Relaxed surfaces of TlFe7Mo12O48 (P1)

Miller indices refer to the conventional cell with roughly a = 12.9 Å, b = 9.2 Å, c = 9.5 Å, alpha = 89.9°, beta = 90.0°, gamma = 90.6°. A slab's termination, or an adsorbate's site, needn't be the most stable one. Unless it was free, the lattice is the bulk crystal's, which may come from another functional.

A (100) slab (7 Fe, 12 Mo, 48 O and 1 Tl atoms, net moment 5 μB), relaxed in r2SCAN+U with the first 36 atoms held:
68
Lattice="9.2536 0 0 -0.0307 9.4511 0 0 0 27.2398" pbc="T T F"
Mo 0.079 7.241 9.064
Mo 8.783 2.423 9.291
O 3.136 3.998 9.415
O 6.316 8.757 9.49
O 7.515 3.39 10.03
O 8.31 6.15 10.008
O 0.716 8.515 10.106
O 0.655 1.813 10.518
Fe 2.126 0.397 10.648
Fe 6.732 5.116 10.639
O 3.649 8.565 10.607
Mo 5.382 8.388 10.932
Mo 3.524 3.596 11.075
O 3.334 1.849 11.282
O 5.207 4.024 11.335
O 5.77 6.715 11.343
O 5.891 0.025 12.235
O 2.489 4.517 12.183
O 7.661 4.813 12.356
O 1.708 9.352 12.518
O 7.694 2.028 13.249
O 0.994 6.662 13.404
O 8.278 8.748 13.419
Mo 0.736 8.397 13.645
Mo 8.04 3.709 13.673
Fe 6.753 0.401 13.974
Fe 2.111 5.11 14.016
O 0.491 3.907 14.108
O 3.668 6.428 14.133
O 5.198 1.501 14.558
O 3.344 3.69 14.705
O 5.849 8.207 14.728
O 7.002 4.104 15.041
O 1.187 8.838 15.286
Mo 4.624 7.158 15.432
Mo 4.18 2.45 15.642
O 2.944 9.307 6.127
O 6.68 5.094 6.217
O 2.931 2.652 6.547
O 3.898 5.556 6.674
O 5.849 7.738 6.884
Mo 3.466 1.056 7.204
Mo 5.585 5.968 7.163
O 5.276 0.966 7.397
Tl 2.246 4.474 7.476
Fe 6.718 9.221 7.71
O 8.364 7.984 7.799
O 0.405 3.485 8.183
O 8.037 1.156 8.301
O 1.379 6.326 8.282
O 2.62 0.795 8.754
O 5.857 5.54 8.874
O 7.649 0.843 15.707
O 1.636 5.596 15.899
O 5.429 5.939 16.446
O 3.045 1.363 16.462
O 3.592 8.141 16.471
O 5.176 3.234 16.868
Fe 6.768 4.536 16.873
Fe 1.946 9.217 16.984
O 8.207 5.788 17.153
Mo 8.103 1.315 17.367
Mo 0.75 5.983 17.397
O 0.592 0.909 17.633
O 7.805 3.087 17.594
O 1.223 7.667 17.864
O 7.147 0.443 18.452
O 1.258 4.927 18.607

A (100) slab (7 Fe, 12 Mo, 48 O and 1 Tl atoms, net moment 5 μB), relaxed in r2SCAN+U with the first 20 atoms held:
68
Lattice="9.2536 0 0 -0.0307 9.4511 0 0 0 27.2398" pbc="T T F"
O 2.944 9.307 6.13
O 6.68 5.094 6.22
O 2.931 2.652 6.55
O 3.898 5.556 6.676
O 5.849 7.738 6.887
Mo 3.466 1.056 7.207
Mo 5.585 5.968 7.166
O 5.276 0.966 7.4
Tl 2.246 4.474 7.479
Fe 6.718 9.221 7.713
O 8.364 7.984 7.801
O 0.405 3.485 8.186
O 8.037 1.156 8.304
O 1.379 6.326 8.285
O 2.62 0.795 8.757
O 5.857 5.54 8.877
Mo 0.079 7.241 9.067
Mo 8.783 2.423 9.294
O 3.136 3.998 9.418
O 6.316 8.757 9.493
O 7.518 3.391 10.022
O 8.302 6.178 10.023
O 0.783 8.481 10.101
O 0.626 1.779 10.525
Fe 2.15 0.415 10.633
Fe 6.714 5.128 10.613
O 3.663 8.544 10.666
Mo 5.391 8.382 10.977
Mo 3.54 3.616 11.09
O 3.305 1.877 11.33
O 5.238 4.005 11.325
O 5.793 6.73 11.422
O 2.593 4.57 12.239
O 5.875 0.023 12.272
O 7.725 4.813 12.297
O 1.676 9.325 12.491
O 7.618 2.043 13.182
O 1.019 6.627 13.383
O 8.256 8.697 13.398
Mo 8.094 3.69 13.589
Mo 0.716 8.352 13.6
Fe 6.755 0.4 14.034
O 0.56 3.789 13.956
Fe 2.118 5.077 14.122
O 3.669 6.381 14.379
O 5.179 1.481 14.631
O 3.274 3.603 14.809
O 5.844 8.219 14.824
O 7.149 4.216 15.003
O 1.192 8.811 15.243
Mo 4.666 7.167 15.613
O 7.71 0.867 15.675
Mo 4.178 2.413 15.747
O 1.501 5.509 15.931
O 3.077 1.322 16.6
O 5.491 5.952 16.603
O 3.618 8.136 16.649
O 5.234 3.238 16.897
Fe 6.817 4.512 16.852
Fe 1.927 9.171 16.97
O 8.175 5.789 17.31
Mo 8.125 1.304 17.359
Mo 0.717 5.95 17.476
O 7.871 3.077 17.58
O 0.592 0.866 17.657
O 1.201 7.641 17.877
O 7.116 0.448 18.409
O 1.273 4.917 18.686

A (100) slab with H2O added as an adsorbate (7 Fe, 2 H, 12 Mo, 49 O and 1 Tl atoms, net moment 5 μB), relaxed in r2SCAN+U with the first 20 atoms held:
71
Lattice="9.2536 0 0 -0.0307 9.4511 0 0 0 27.2398" pbc="T T F"
O 2.944 9.307 6.13
O 6.68 5.094 6.22
O 2.931 2.652 6.55
O 3.898 5.556 6.676
O 5.849 7.738 6.887
Mo 3.466 1.056 7.207
Mo 5.585 5.968 7.166
O 5.276 0.966 7.4
Tl 2.246 4.474 7.479
Fe 6.718 9.221 7.713
O 8.364 7.984 7.801
O 0.405 3.485 8.186
O 8.037 1.156 8.304
O 1.379 6.326 8.285
O 2.62 0.795 8.757
O 5.857 5.54 8.877
Mo 0.079 7.241 9.067
Mo 8.783 2.423 9.294
O 3.136 3.998 9.418
O 6.316 8.757 9.493
O 7.516 3.39 10.022
O 8.3 6.177 10.019
O 0.785 8.479 10.105
O 0.621 1.776 10.527
Fe 2.144 0.417 10.648
Fe 6.712 5.125 10.611
O 3.663 8.555 10.672
Mo 5.391 8.38 10.974
Mo 3.53 3.632 11.092
O 3.283 1.896 11.346
O 5.231 4.012 11.332
O 5.787 6.726 11.419
O 2.568 4.622 12.198
O 5.893 0.016 12.265
O 7.727 4.817 12.296
O 1.701 9.338 12.524
O 7.641 2.037 13.147
O 1.015 6.649 13.425
O 8.289 8.727 13.442
Mo 8.104 3.681 13.573
Mo 0.75 8.381 13.66
O 0.57 3.792 13.939
Fe 6.773 0.402 14.014
Fe 2.115 5.107 14.09
O 3.647 6.451 14.377
O 5.186 1.468 14.586
O 3.356 3.667 14.67
O 5.873 8.22 14.827
O 7.143 4.172 14.992
O 1.226 8.819 15.302
Mo 4.16 2.436 15.645
Mo 4.672 7.192 15.611
O 7.708 0.903 15.667
O 1.532 5.435 15.936
O 2.967 1.402 16.425
O 5.472 5.94 16.585
O 3.668 8.183 16.669
Fe 6.779 4.486 16.825
O 5.185 3.215 16.865
Fe 1.953 9.188 17.106
O 8.164 5.74 17.265
Mo 8.056 1.287 17.372
Mo 0.706 5.888 17.454
O 7.807 3.053 17.62
O 0.508 0.833 17.729
O 1.172 7.575 17.847
O 6.972 0.426 18.358
O 1.24 4.862 18.689
H 3.966 0.166 18.835
O 3.005 0.18 18.944
H 2.775 1.063 19.257

A (100) slab with H2O added as an adsorbate (7 Fe, 2 H, 12 Mo, 49 O and 1 Tl atoms, net moment 5 μB), relaxed in r2SCAN+U with the first 20 atoms held:
71
Lattice="9.2536 0 0 -0.0307 9.4511 0 0 0 27.2398" pbc="T T F"
O 2.944 9.307 6.13
O 6.68 5.094 6.22
O 2.931 2.652 6.55
O 3.898 5.556 6.676
O 5.849 7.738 6.887
Mo 3.466 1.056 7.207
Mo 5.585 5.968 7.166
O 5.276 0.966 7.4
Tl 2.246 4.474 7.479
Fe 6.718 9.221 7.713
O 8.364 7.984 7.801
O 0.405 3.485 8.186
O 8.037 1.156 8.304
O 1.379 6.326 8.285
O 2.62 0.795 8.757
O 5.857 5.54 8.877
Mo 0.079 7.241 9.067
Mo 8.783 2.423 9.294
O 3.136 3.998 9.418
O 6.316 8.757 9.493
O 7.487 3.374 9.987
O 8.301 6.176 10.018
O 0.793 8.477 10.103
O 0.618 1.775 10.533
Fe 2.159 0.416 10.631
Fe 6.71 5.118 10.606
O 3.692 8.564 10.702
Mo 5.423 8.397 10.997
Mo 3.514 3.632 11.101
O 3.303 1.89 11.33
O 5.207 4.044 11.35
O 5.834 6.743 11.436
O 2.53 4.56 12.245
O 7.773 4.711 12.227
O 5.945 0.051 12.269
O 1.701 9.33 12.493
O 8.281 8.791 13.424
O 1.028 6.68 13.497
O 7.493 2.153 13.603
Mo 0.732 8.413 13.637
Mo 8.02 3.843 13.722
Fe 6.716 0.363 14.108
O 0.485 3.923 14.109
Fe 2.116 5.065 14.155
O 3.72 6.267 14.364
O 4.996 1.255 14.612
O 5.895 8.063 14.727
O 3.227 3.506 14.766
O 7.024 4.723 14.899
O 1.196 8.953 15.26
Mo 4.678 7.126 15.58
Mo 4.17 2.355 15.713
O 7.459 0.576 15.924
O 1.674 5.541 16.025
O 3.635 8.226 16.475
O 5.395 3.2 16.645
O 3.109 1.406 16.785
O 8.255 3.223 16.783
O 5.43 6.015 16.753
Fe 6.881 4.688 16.851
Fe 1.968 9.247 16.976
O 8.275 5.968 17.236
Mo 8.173 1.507 17.269
Mo 0.806 6.028 17.503
O 0.553 0.882 17.657
O 1.346 7.704 17.922
O 7.168 1.476 18.658
O 1.235 4.985 18.762
O 6.572 4.205 18.893
H 6.684 3.234 19.002
H 5.677 4.405 19.187

A (100) slab with NH3 added as an adsorbate (7 Fe, 3 H, 12 Mo, 1 N, 48 O and 1 Tl atoms, net moment 5 μB), relaxed in r2SCAN+U with the first 20 atoms held:
72
Lattice="9.2536 0 0 -0.0307 9.4511 0 0 0 27.2398" pbc="T T F"
O 2.944 9.307 6.13
O 6.68 5.094 6.22
O 2.931 2.652 6.55
O 3.898 5.556 6.676
O 5.849 7.738 6.887
Mo 3.466 1.056 7.207
Mo 5.585 5.968 7.166
O 5.276 0.966 7.4
Tl 2.246 4.474 7.479
Fe 6.718 9.221 7.713
O 8.364 7.984 7.801
O 0.405 3.485 8.186
O 8.037 1.156 8.304
O 1.379 6.326 8.285
O 2.62 0.795 8.757
O 5.857 5.54 8.877
Mo 0.079 7.241 9.067
Mo 8.783 2.423 9.294
O 3.136 3.998 9.418
O 6.316 8.757 9.493
O 7.514 3.389 10.021
O 8.299 6.175 10.017
O 0.785 8.478 10.107
O 0.621 1.776 10.527
Fe 6.711 5.125 10.61
Fe 2.144 0.414 10.65
O 3.663 8.551 10.671
Mo 5.391 8.38 10.974
Mo 3.529 3.631 11.092
O 3.287 1.894 11.342
O 5.229 4.016 11.336
O 5.791 6.728 11.42
O 2.56 4.613 12.199
O 5.894 0.022 12.26
O 7.736 4.818 12.289
O 1.707 9.34 12.529
O 7.641 2.043 13.152
O 1.019 6.655 13.443
O 8.292 8.737 13.445
Mo 8.106 3.688 13.573
Mo 0.753 8.39 13.67
Fe 6.771 0.404 14.009
O 0.568 3.801 13.955
Fe 2.119 5.111 14.09
O 3.673 6.421 14.343
O 5.176 1.461 14.588
O 3.345 3.657 14.678
O 5.879 8.214 14.808
O 7.136 4.189 14.982
O 1.222 8.834 15.309
Mo 4.677 7.182 15.583
O 7.683 0.912 15.672
Mo 4.165 2.439 15.652
O 1.563 5.457 15.949
O 2.981 1.416 16.463
O 5.478 5.952 16.588
O 3.65 8.167 16.615
Fe 6.788 4.506 16.814
O 5.201 3.228 16.857
Fe 1.965 9.22 17.127
O 8.182 5.759 17.254
Mo 8.034 1.306 17.372
Mo 0.721 5.906 17.458
O 7.811 3.078 17.617
O 0.477 0.836 17.727
O 1.185 7.588 17.882
O 6.95 0.46 18.374
O 1.24 4.881 18.702
H 4.024 0.127 18.865
N 3.015 0.146 18.987
H 2.752 1.054 19.356
H 2.73 8.888 19.664

A (100) slab with NH3 added as an adsorbate (7 Fe, 3 H, 12 Mo, 1 N, 48 O and 1 Tl atoms, net moment 5 μB), relaxed in r2SCAN+U with the first 20 atoms held:
72
Lattice="9.2536 0 0 -0.0307 9.4511 0 0 0 27.2398" pbc="T T F"
O 2.944 9.307 6.13
O 6.68 5.094 6.22
O 2.931 2.652 6.55
O 3.898 5.556 6.676
O 5.849 7.738 6.887
Mo 3.466 1.056 7.207
Mo 5.585 5.968 7.166
O 5.276 0.966 7.4
Tl 2.246 4.474 7.479
Fe 6.718 9.221 7.713
O 8.364 7.984 7.801
O 0.405 3.485 8.186
O 8.037 1.156 8.304
O 1.379 6.326 8.285
O 2.62 0.795 8.757
O 5.857 5.54 8.877
Mo 0.079 7.241 9.067
Mo 8.783 2.423 9.294
O 3.136 3.998 9.418
O 6.316 8.757 9.493
O 7.528 3.395 10.038
O 8.304 6.178 10.028
O 0.782 8.48 10.104
O 0.629 1.773 10.518
Fe 2.152 0.411 10.631
Fe 6.715 5.132 10.629
O 3.658 8.537 10.651
Mo 5.385 8.388 10.971
Mo 3.531 3.612 11.088
O 3.309 1.871 11.326
O 5.224 4.016 11.331
O 5.792 6.741 11.426
O 5.866 0.052 12.246
O 2.553 4.559 12.218
O 7.671 4.842 12.344
O 1.698 9.31 12.492
O 7.592 2.077 13.234
O 8.253 8.725 13.333
O 0.98 6.617 13.37
Mo 0.699 8.346 13.573
Mo 8.047 3.732 13.652
Fe 6.754 0.414 14.004
O 0.522 3.832 14.004
Fe 2.1 5.073 14.091
O 3.648 6.401 14.28
O 5.145 1.443 14.61
O 5.854 8.2 14.736
O 3.288 3.613 14.761
O 7.119 4.231 15.072
O 1.134 8.788 15.234
Mo 4.651 7.176 15.515
O 7.674 0.8 15.693
Mo 4.158 2.403 15.708
O 1.596 5.526 15.94
O 5.454 5.972 16.525
O 3.019 1.346 16.562
O 3.623 8.174 16.552
O 5.214 3.187 16.879
Fe 1.927 9.17 16.922
Fe 6.79 4.551 16.997
O 8.243 5.834 17.264
Mo 8.121 1.284 17.353
O 7.943 3.061 17.529
Mo 0.777 5.956 17.463
O 0.577 0.815 17.667
O 1.275 7.635 17.891
O 7.096 0.508 18.46
O 1.296 4.916 18.697
N 6.104 4.81 19.024
H 5.133 4.522 19.078
H 6.165 5.781 19.311
H 6.639 4.247 19.675

A (100) slab with NH3 added as an adsorbate (7 Fe, 3 H, 12 Mo, 1 N, 48 O and 1 Tl atoms, net moment 5 μB), relaxed in r2SCAN+U with the first 20 atoms held:
72
Lattice="9.2536 0 0 -0.0307 9.4511 0 0 0 27.2398" pbc="T T F"
O 2.944 9.307 6.13
O 6.68 5.094 6.22
O 2.931 2.652 6.55
O 3.898 5.556 6.676
O 5.849 7.738 6.887
Mo 3.466 1.056 7.207
Mo 5.585 5.968 7.166
O 5.276 0.966 7.4
Tl 2.246 4.474 7.479
Fe 6.718 9.221 7.713
O 8.364 7.984 7.801
O 0.405 3.485 8.186
O 8.037 1.156 8.304
O 1.379 6.326 8.285
O 2.62 0.795 8.757
O 5.857 5.54 8.877
Mo 0.079 7.241 9.067
Mo 8.783 2.423 9.294
O 3.136 3.998 9.418
O 6.316 8.757 9.493
O 7.498 3.381 9.998
O 8.299 6.177 10.013
O 0.786 8.479 10.104
O 0.624 1.78 10.531
Fe 2.153 0.411 10.636
Fe 6.708 5.126 10.6
O 3.682 8.562 10.693
Mo 5.412 8.393 10.997
Mo 3.529 3.621 11.094
O 3.302 1.882 11.334
O 5.224 4.022 11.341
O 5.815 6.734 11.43
O 2.557 4.563 12.235
O 7.789 4.776 12.226
O 5.909 0.018 12.296
O 1.673 9.303 12.491
O 7.605 2.046 13.233
O 0.993 6.596 13.397
O 8.257 8.697 13.429
Mo 8.065 3.711 13.582
Mo 0.714 8.328 13.599
O 0.508 3.814 14.039
Fe 6.786 0.408 14.115
Fe 2.107 5.06 14.125
O 3.643 6.385 14.387
O 5.171 1.443 14.688
O 3.255 3.56 14.75
O 5.849 8.199 14.826
O 7.003 4.327 14.876
O 1.203 8.763 15.241
Mo 4.642 7.184 15.613
O 7.721 0.859 15.765
Mo 4.141 2.404 15.75
O 1.556 5.446 15.982
O 3.024 1.345 16.627
O 3.622 8.181 16.646
Fe 6.761 4.564 16.738
O 5.433 5.989 16.653
O 5.162 3.293 16.882
Fe 1.91 9.137 16.963
O 8.159 5.861 17.169
O 7.832 3.151 17.356
Mo 8.097 1.347 17.47
Mo 0.683 5.906 17.464
O 0.545 0.723 17.644
O 1.243 7.556 17.906
O 6.939 0.522 18.392
O 1.061 4.818 18.722
H 0.191 2.961 19.428
N 8.808 2.183 19.597
H 0.039 1.475 20.135
H 8.036 2.53 20.155

A (100) slab with NH3 added as an adsorbate (7 Fe, 3 H, 12 Mo, 1 N, 48 O and 1 Tl atoms, net moment 5 μB), relaxed in r2SCAN+U with the first 20 atoms held:
72
Lattice="9.2536 0 0 -0.0307 9.4511 0 0 0 27.2398" pbc="T T F"
O 2.944 9.307 6.13
O 6.68 5.094 6.22
O 2.931 2.652 6.55
O 3.898 5.556 6.676
O 5.849 7.738 6.887
Mo 3.466 1.056 7.207
Mo 5.585 5.968 7.166
O 5.276 0.966 7.4
Tl 2.246 4.474 7.479
Fe 6.718 9.221 7.713
O 8.364 7.984 7.801
O 0.405 3.485 8.186
O 8.037 1.156 8.304
O 1.379 6.326 8.285
O 2.62 0.795 8.757
O 5.857 5.54 8.877
Mo 0.079 7.241 9.067
Mo 8.783 2.423 9.294
O 3.136 3.998 9.418
O 6.316 8.757 9.493
O 7.511 3.387 10.016
O 8.301 6.177 10.022
O 0.783 8.482 10.101
O 0.628 1.781 10.525
Fe 2.155 0.417 10.627
Fe 6.712 5.123 10.613
O 3.664 8.532 10.653
Mo 5.39 8.379 10.973
Mo 3.53 3.62 11.097
O 3.311 1.875 11.324
O 5.227 4.021 11.338
O 5.805 6.732 11.427
O 5.867 0.034 12.259
O 2.57 4.543 12.256
O 7.747 4.785 12.285
O 1.704 9.315 12.48
O 7.683 1.996 13.146
O 1.035 6.615 13.364
O 8.274 8.684 13.35
Mo 8.097 3.655 13.575
Mo 0.731 8.338 13.573
Fe 6.778 0.379 14
O 0.538 3.807 14.031
Fe 2.103 5.091 14.176
O 3.689 6.364 14.361
O 5.212 1.473 14.621
O 3.28 3.605 14.804
O 5.913 8.162 14.75
O 7.055 4.107 14.945
O 1.197 8.802 15.217
Mo 4.722 7.145 15.567
O 7.718 0.815 15.673
Mo 4.199 2.412 15.723
O 1.511 5.588 15.976
O 3.101 1.328 16.58
O 5.527 5.936 16.587
O 3.726 8.185 16.577
Fe 6.828 4.449 16.796
O 5.219 3.23 16.907
Fe 1.996 9.158 16.906
O 8.224 5.67 17.125
Mo 8.16 1.233 17.35
O 0.644 0.876 17.598
O 7.812 2.98 17.622
Mo 0.726 5.966 17.559
O 1.399 7.649 17.849
O 7.268 0.26 18.427
O 1.355 4.83 18.639
H 8.216 7.571 19.225
N 8.798 6.777 19.482
H 8.204 6.078 19.912
H 0.204 7.098 20.181

A (100) slab (7 Fe, 12 Mo, 48 O and 1 Tl atoms, net moment 5 μB), relaxed in r2SCAN+U with the first 20 atoms held:
68
Lattice="9.2536 0 0 -0.0307 9.4511 0 0 0 27.2398" pbc="T T F"
O 1.258 4.927 6.13
O 7.147 0.443 6.285
O 1.223 7.667 6.873
O 0.592 0.909 7.104
O 7.805 3.087 7.143
Mo 0.75 5.983 7.34
Mo 8.103 1.315 7.37
O 8.207 5.788 7.584
Fe 1.946 9.217 7.753
O 5.176 3.234 7.869
Fe 6.768 4.536 7.864
O 3.045 1.363 8.275
O 5.429 5.939 8.291
O 3.592 8.141 8.266
O 1.636 5.596 8.838
O 7.649 0.843 9.03
Mo 4.18 2.45 9.095
Mo 4.624 7.158 9.305
O 1.187 8.838 9.451
O 7.002 4.104 9.696
O 3.297 3.654 10.034
O 5.84 8.207 10.015
O 5.198 1.515 10.188
O 3.654 6.414 10.587
Fe 6.755 0.411 10.711
O 0.478 3.872 10.684
Fe 2.099 5.11 10.677
Mo 8.032 3.689 11.1
Mo 0.695 8.383 11.105
O 8.231 8.686 11.296
O 0.983 6.663 11.353
O 7.681 2.023 11.545
O 1.554 9.352 12.3
O 5.822 0.034 12.425
O 7.674 4.77 12.437
O 2.516 4.534 12.524
O 5.863 6.732 13.316
O 3.221 1.843 13.435
O 5.208 3.965 13.434
Mo 3.498 3.58 13.645
Mo 5.338 8.37 13.694
O 3.598 8.46 13.96
Fe 6.712 5.087 14.145
Fe 2.11 0.349 14.18
O 0.579 1.689 14.527
O 0.859 8.345 14.817
O 7.534 3.408 14.882
O 8.321 6.107 14.862
O 6.198 8.889 15.163
O 3.053 4.001 15.284
Mo 8.741 2.427 15.707
O 5.736 5.537 15.796
Mo 0.076 7.156 15.858
O 2.765 0.704 15.993
O 7.937 1.189 16.681
O 0.393 3.467 16.805
O 1.305 6.246 16.758
O 8.279 7.994 16.996
Fe 6.638 9.181 16.986
Tl 2.299 4.395 17.336
O 5.274 0.933 17.51
Mo 5.598 5.915 17.538
Mo 3.468 0.958 17.615
O 5.721 7.694 17.773
O 4.006 5.348 18.169
O 2.879 2.537 18.255
O 6.86 5.145 18.359
O 2.906 9.18 18.641
